Relaxed surfaces of InLiTe2 (P-4m2)

Miller indices refer to the conventional cell with roughly a = 4.5 Å, c = 6.4 Å. A slab's termination, or an adsorbate's site, needn't be the most stable one. Unless it was free, the lattice is the bulk crystal's, which may come from another functional.

A (001) slab (4 In, 4 Li and 8 Te atoms), relaxed in r2SCAN+rVV10:
16
Lattice="6.3133 0 0 0 6.3133 0 0 0 27.3545" pbc="T T F"
Li 3.157 0 7.989
Te 4.914 1.758 8.707
Te 1.399 4.556 8.707
In 0 0 10.415
In 3.157 3.157 10.415
Te 1.609 1.548 12.12
Te 4.704 4.766 12.12
Li 0 3.157 13.614
Li 3.157 0 13.741
Te 4.766 1.609 15.235
Te 1.548 4.704 15.235
In 0 0 16.939
In 3.157 3.157 16.939
Te 1.758 1.399 18.648
Te 4.556 4.914 18.648
Li 0 3.157 19.365

A (112) slab (7 In, 7 Li and 14 Te atoms), relaxed in r2SCAN+rVV10:
28
Lattice="6.3133 0 0 0 9.0665 0 0 0 28.0329" pbc="T T F"
Te 4.755 7.029 6.896
Te 4.605 2.507 7.091
Li 6.067 0.223 7.496
In 5.922 4.826 7.823
Li 3.345 7.082 9.236
Te 1.621 0.144 9.429
In 3.188 2.441 9.5
Te 1.717 4.849 9.619
Te 4.75 7.039 11.662
In 0.057 0.257 11.754
Te 4.812 2.594 11.79
Li 0.056 4.848 11.793
Li 3.234 2.609 14.016
Te 1.643 4.826 13.98
In 3.221 7.143 14.016
Te 1.643 0.393 14.053
Li 0.056 0.371 16.24
Te 4.812 2.625 16.243
In 0.057 4.961 16.279
Te 4.75 7.246 16.371
Te 1.717 0.37 18.414
In 3.188 2.778 18.533
Te 1.621 5.075 18.604
Li 3.345 7.203 18.797
In 5.922 0.392 20.21
Li 6.067 4.996 20.537
Te 4.605 2.712 20.942
Te 4.755 7.256 21.137

A (100) slab (8 In, 8 Li and 16 Te atoms), relaxed in r2SCAN+rVV10:
32
Lattice="4.4642 0 0 0 13.0145 0 0 0 32.1968" pbc="T T F"
Te 2.232 1.768 6.873
In 0 0.668 8.039
Te 0 4.742 9.14
Li 2.232 3.373 9.313
Li 2.232 9.842 9.532
Te 0 11.388 9.533
In 0 6.273 11.372
Te 2.232 8.041 11.521
Te 2.232 1.64 11.563
In 0 12.996 11.933
Li 2.232 3.207 13.839
Te 0 4.74 13.764
Li 2.232 9.574 13.791
Te 0 11.177 14.003
In 0 6.417 15.969
Te 2.232 1.611 16.085
Te 2.232 8.118 16.112
In 0 12.925 16.227
Te 0 4.67 18.194
Li 2.232 3.066 18.406
Li 2.232 9.714 18.358
Te 0 11.247 18.432
In 0 6.489 20.264
Te 2.232 8.148 20.633
Te 2.232 1.534 20.676
In 0 12.781 20.825
Li 2.232 3.335 22.665
Te 0 4.88 22.664
Li 2.232 9.88 22.884
Te 0 11.25 23.057
In 0 7.175 24.158
Te 2.232 8.275 25.324

A (311) slab (8 In, 8 Li and 16 Te atoms), relaxed in r2SCAN+rVV10 with the first 12 atoms held:
32
Lattice="7.8913 0 0 -0.315 11.9118 0 0 0 25.0471" pbc="T T F"
Te 5.188 7.575 10.649
In 2.525 6.759 10.979
Te 3.651 11.899 11.309
Li 1.105 11.008 11.669
Te 2.663 4.162 12.029
In 0 3.346 12.359
Te 1.125 8.486 12.688
Li 6.471 7.596 13.048
Te 0.138 0.749 13.408
In 5.051 11.845 13.738
Te 6.491 5.073 14.068
Li 3.946 4.183 14.428
Te 3.502 10.984 7.204
Te 2.969 1.675 7.669
Li 1.49 9.164 7.828
Te 1.64 6.585 8.365
In 0.493 1.397 8.906
Li 7.038 6.114 9.127
Te 7.609 10.654 9.224
In 4.855 10.151 9.62
Te 6.67 3.368 9.763
Li 4.047 2.473 10.249
Te 5.101 9.23 14.767
In 2.357 8.538 15.233
Te 4.056 1.665 15.436
Li 1.544 0.684 16.003
In 0.483 4.521 16.08
Te 2.803 5.936 16.272
Li 6.473 9.582 17.082
Te 1.167 10.114 17.089
In 5.939 0.466 17.43
Te 0.211 2.476 17.771

A (210) slab (14 In, 14 Li and 28 Te atoms), relaxed in r2SCAN+rVV10:
56
Lattice="9.9823 0 0 0 13.0145 0 0 0 28.3152" pbc="T T F"
Te 9.783 8.864 7.34
In 4.626 5.393 7.628
Te 1.792 4.811 7.943
Te 1.518 10.918 8.008
Li 6.8 3.519 8.297
Li 7.283 9.419 8.396
Te 4.961 1.657 8.816
Te 4.976 8.119 8.968
In 0.38 6.757 9.243
In 0.081 12.402 9.845
Li 2.997 3.23 9.893
Te 8.119 5.139 10.035
Li 3.092 9.725 10.076
Te 7.631 11.309 10.295
In 5.745 0.356 11.059
Te 1.011 1.625 11.133
In 5.986 6.642 11.097
Te 1.144 8.351 11.386
Li 8.966 3.363 11.984
Te 4.018 4.834 12.053
Te 3.945 11.43 12.076
Li 8.929 9.757 12.207
Te 6.983 1.805 13.101
Te 6.916 8.269 13.19
In 1.98 0.003 13.264
In 2.127 6.518 13.25
Te 0.048 4.821 14.1
Li 5.044 3.414 14.159
Li 4.938 9.921 14.156
Te 9.934 11.328 14.215
In 7.856 0.01 15.065
Te 3.066 1.762 15.125
In 8.002 6.51 15.051
Te 2.999 8.313 15.214
Li 1.054 3.25 16.108
Te 6.037 4.923 16.239
Li 1.016 9.87 16.331
Te 5.964 11.341 16.262
Te 8.838 1.844 16.929
In 3.996 0.135 17.218
Te 8.972 8.132 17.182
In 4.237 6.863 17.256
Te 2.352 4.801 18.02
Li 6.89 3.218 18.24
Te 1.863 11.647 18.281
Li 6.985 9.737 18.422
In 9.901 5.895 18.47
In 9.603 0.249 19.072
Te 5.007 1.612 19.347
Te 5.021 8.164 19.499
Li 2.699 2.912 19.919
Li 3.182 10.026 20.018
Te 8.464 4.411 20.308
Te 8.19 11.318 20.372
In 5.356 11.9 20.687
Te 0.2 2.357 20.975

A (213) slab (7 In, 7 Li and 14 Te atoms), relaxed in r2SCAN+rVV10 with the first 12 atoms held:
28
Lattice="9.0665 0 0 2.1981 9.7372 0 0 0 23.5692" pbc="T T F"
In 2.472 1.489 10.108
Li 7.006 1.489 10.108
Te 9.221 3.035 10.427
Te 4.79 3.012 10.523
In 2.472 7.629 11.577
Li 7.006 7.629 11.577
Te 9.221 9.175 11.896
Te 4.79 9.152 11.992
Li 4.807 4.031 13.046
In 9.341 4.031 13.046
Te 7.023 5.578 13.365
Te 2.592 5.555 13.461
Te 7.087 0.844 7.335
Te 2.515 0.849 7.369
Li 2.44 9.113 7.57
In 7.057 9.229 7.803
Li 9.318 5.078 8.755
Te 7.067 6.638 8.836
Te 2.348 6.732 8.803
In 4.65 5.278 9.019
Te 4.684 1.805 14.358
In 7.128 0.627 14.524
Li 2.44 0.366 14.74
Te 9.395 2.144 15.062
In 7.02 7.35 15.536
Li 2.481 6.942 15.777
Te 9.357 8.373 16.514
Te 4.724 8.114 16.615

A (113) slab (14 In, 14 Li and 28 Te atoms), relaxed in r2SCAN+rVV10 with the first 18 atoms held:
56
Lattice="11.9159 0 0 -3.3449 12.1756 0 0 0 26.854" pbc="T T F"
In 8.78 5.686 11.639
In 7.107 11.773 11.639
Te 0.3 1.719 12.145
Te -1.373 7.807 12.145
Li 2.822 0.775 12.533
Li 1.149 6.863 12.533
Te 4.507 2.875 12.921
Te 2.835 8.963 12.921
In 7.107 1.953 13.427
In 5.435 8.04 13.427
Te 8.871 4.074 13.933
Te 7.198 10.162 13.933
Li -0.523 3.13 14.321
Li -2.196 9.218 14.321
Te 1.162 5.23 14.709
Te -0.51 11.318 14.709
In 3.762 4.307 15.215
In 2.09 10.395 15.215
Te 1.073 2.254 7.515
Te -0.791 8.047 7.495
Li 8.51 12.073 7.581
Te 5.412 3.204 8.237
Te 3.642 9.265 8.187
In 1.654 7.531 8.607
In 3.458 1.466 8.701
Li 5.904 8.259 9.121
Te 9.511 4.458 9.239
Li 7.717 2.43 9.324
Te 7.775 10.276 9.347
In -1.516 9.342 9.807
In 0.074 3.428 9.901
Te 2.017 5.421 10.395
Te 0.298 11.461 10.393
Li 2.928 10.464 10.545
Li 4.609 4.39 10.577
Te 7.843 0.472 11.146
Te 6.163 6.559 11.167
Te 7.215 0.315 15.717
Te 5.582 6.384 15.678
Li 8.033 5.316 16.299
Li 6.325 11.409 16.287
Te 11.386 1.435 16.451
Te 9.77 7.526 16.465
In 2.164 0.738 16.948
In 0.486 6.61 17.053
Li 6.373 2.091 17.546
Te 2.266 8.755 17.503
Te 3.773 2.885 17.615
Li 4.881 7.944 17.723
In 10.579 3.431 18.227
In 8.856 9.496 18.174
Te 7.986 3.905 18.639
Te 6.285 9.992 18.644
Li 0.774 9.981 19.277
Te -1.421 11.404 19.345
Te 0.506 5.113 19.355

A (310) slab (8 In, 8 Li and 16 Te atoms), relaxed in r2SCAN+rVV10 with the first 12 atoms held:
32
Lattice="6.5072 0 0 0 14.117 0 0 0 26.3395" pbc="T T F"
Li 3.254 0 11.405
In 0 7.059 11.405
Te 1.698 4.941 12.111
Te 4.809 11.999 12.111
In 0 2.823 12.817
Li 3.254 9.882 12.817
Te 1.698 0.706 13.523
Te 4.809 7.764 13.523
Li 3.254 5.647 14.229
In 0 12.705 14.229
Te 4.809 3.529 14.934
Te 1.698 10.588 14.934
Te 5.212 10.804 7.668
Li 2.875 11.99 7.697
In 5.398 0.327 8.242
Li 3.844 8.753 8.873
Te 5.032 6.407 9.24
Te 1.596 13.577 9.351
In 0.076 11.311 9.996
Li 3.592 4.409 10.182
Te 1.752 9.174 10.712
Te 4.811 2.095 10.79
In 6.497 8.481 15.617
Li 3.126 1.512 15.712
Te 4.52 13.365 16.218
In 0.384 4.102 16.574
Te 1.776 6.441 16.619
Li 3.214 11.089 17.173
In 0.207 13.806 17.743
Te 1.6 2.05 18.08
Te 5.461 9.61 18.099
Te 0.873 11.391 18.984

A (310) slab (16 In, 16 Li and 32 Te atoms), relaxed in r2SCAN+rVV10 with the first 20 atoms held:
64
Lattice="13.0145 0 0 0 14.117 0 0 0 25.6336" pbc="T T F"
Te 4.809 6.353 11.405
Te 11.316 6.353 11.405
Te 1.698 13.411 11.405
Te 8.205 13.411 11.405
Li 3.254 4.235 12.111
Li 9.761 4.235 12.111
In 0 11.294 12.111
In 6.507 11.294 12.111
Te 4.809 2.118 12.817
Te 11.316 2.118 12.817
Te 1.698 9.176 12.817
Te 8.205 9.176 12.817
Li 3.254 0 13.523
Li 9.761 0 13.523
In 0 7.059 13.523
In 6.507 7.059 13.523
Te 1.698 4.941 14.229
Te 8.205 4.941 14.229
Te 4.809 11.999 14.229
Te 11.316 11.999 14.229
Te 1.95 11.787 6.736
Te 4.895 5.953 7.37
Li 9.698 2.32 7.998
Te 11.717 0.691 8.242
Li 3.827 3.408 8.177
Te 4.914 0.924 8.333
Te 1.609 7.787 8.277
In 0.463 10.351 8.313
Te 8.35 7.63 8.662
In 5.671 8.278 8.88
Li 3.016 13.1 8.863
In 6.768 5.387 9.355
Li 10.104 13.047 9.415
In 0.484 5.864 9.818
Te 1.729 3.449 9.938
Te 4.742 10.671 9.918
Te 11.299 10.654 9.984
Te 8.306 3.259 10.061
In 6.319 1.27 10.607
In 12.878 1.339 10.618
Li 3.057 8.528 10.595
Li 9.802 8.512 10.718
Li 3.295 9.841 14.916
In 6.37 2.896 15.015
In 12.826 2.965 15.026
Li 9.564 9.825 15.039
Te 1.799 0.976 15.573
Te 4.792 7.698 15.65
Te 8.236 0.786 15.696
Te 11.249 7.681 15.716
In 6.991 12.489 15.816
Li 3.596 5.305 16.219
In 0.261 12.965 16.279
Li 9.524 5.252 16.771
In 12.178 10.074 16.754
Te 1.842 10.723 16.972
Te 11.421 3.311 17.3
In 6.97 8.001 17.32
Te 5.21 3.544 17.391
Te 8.116 10.565 17.357
Li 10.334 0.827 17.457
Li 3.191 1.915 17.636
Te 11.402 12.399 18.264
Te 8.457 6.565 18.898

A (211) slab (7 In, 7 Li and 14 Te atoms), relaxed in r2SCAN+rVV10 with the first 12 atoms held:
28
Lattice="7.8913 0 0 -2.8405 8.6101 0 0 0 28.1567" pbc="T T F"
Li 3.946 3.472 11.444
In 2.525 7.777 11.444
Te 3.966 1.146 12.854
Te 2.663 5.382 12.896
Li 1.42 0.324 13.352
In 0 4.629 13.352
Te 0.138 2.234 14.805
Te -1.4 6.608 14.763
In 5.366 1.481 15.261
Li 3.946 5.787 15.261
Te 3.966 3.46 16.671
Te 2.663 7.696 16.713
Te 5.481 5.509 7.051
In 3.156 5.573 8.259
Te 2.706 2.872 8.926
Te 1.422 7.614 8.899
Li -1.195 6.668 9.143
In 0.331 2.442 10.136
Te -1.389 4.425 10.928
Te -2.65 8.418 10.951
In -0.036 6.994 17.132
Li 1.436 2.414 17.368
Te 0.056 4.568 18.699
In 5.191 4.684 18.823
Te 1.9 0.185 18.979
Li 4.349 8.017 19.008
Li 1.042 6.757 20.066
Te 3.722 5.945 20.659

A (221) slab (7 In, 7 Li and 14 Te atoms), relaxed in r2SCAN+rVV10 with the first 11 atoms held:
28
Lattice="6.3133 0 0 3.1567 13.3918 0 0 0 25.8439" pbc="T T F"
Li 6.313 2.418 11.005
Te 4.735 10.625 11.371
In 3.157 5.58 11.772
Te 4.735 0.534 12.172
Li 6.313 8.742 12.539
Te 1.578 3.557 12.905
In 3.157 11.904 13.305
Te 4.735 6.858 13.706
Li 3.157 1.674 14.072
Te 7.892 9.881 14.439
In 6.313 4.836 14.839
Te 5.242 8.814 7.495
Te 7.404 10.965 8.16
In 3.096 12.857 8.894
Te 1.886 1.389 9.039
In 5.927 6.825 9.214
Li 3.227 9.487 9.247
Te 4.641 4.446 9.628
In 6.351 12.603 10.269
Te 8.064 7.732 10.693
Te 4.572 13.222 15.331
Li 3.117 7.84 15.809
Te 5.021 2.625 15.883
In 5.773 10.822 15.956
Li 1.348 2.95 16.825
Te 1.727 5.699 16.837
Li 6.154 7.225 17.802
Te 4.533 9.299 17.755

A (201) slab (7 In, 7 Li and 14 Te atoms), relaxed in r2SCAN+rVV10 with the first 12 atoms held:
28
Lattice="4.4642 0 0 0 13.7588 0 0 0 28.6147" pbc="T T F"
Li 2.232 0.905 11.393
Te 0 2.376 11.897
In 0 10.862 12.448
Te 2.232 12.468 12.999
Li 2.232 7.06 13.504
Te 0 8.531 14.009
In 0 3.258 14.56
Te 2.232 4.865 15.111
Li 2.232 13.215 15.615
Te 0 0.928 16.12
In 0 9.413 16.671
Te 2.232 11.02 17.222
Li 2.232 3.013 7.505
Te 0 4.326 7.528
Te 2.232 0.333 8.537
In 0 12.557 8.995
Li 2.232 8.362 9.281
Te 0 9.922 9.732
In 0 4.666 10.228
Te 2.232 6.279 10.926
Li 2.232 5.315 17.838
Te 0 7.02 18.154
In 0 1.671 18.938
Te 2.232 3.269 19.558
Li 2.232 11.806 19.898
In 0 8.57 20.402
Te 0 13.155 20.455
Te 2.232 9.488 21.714
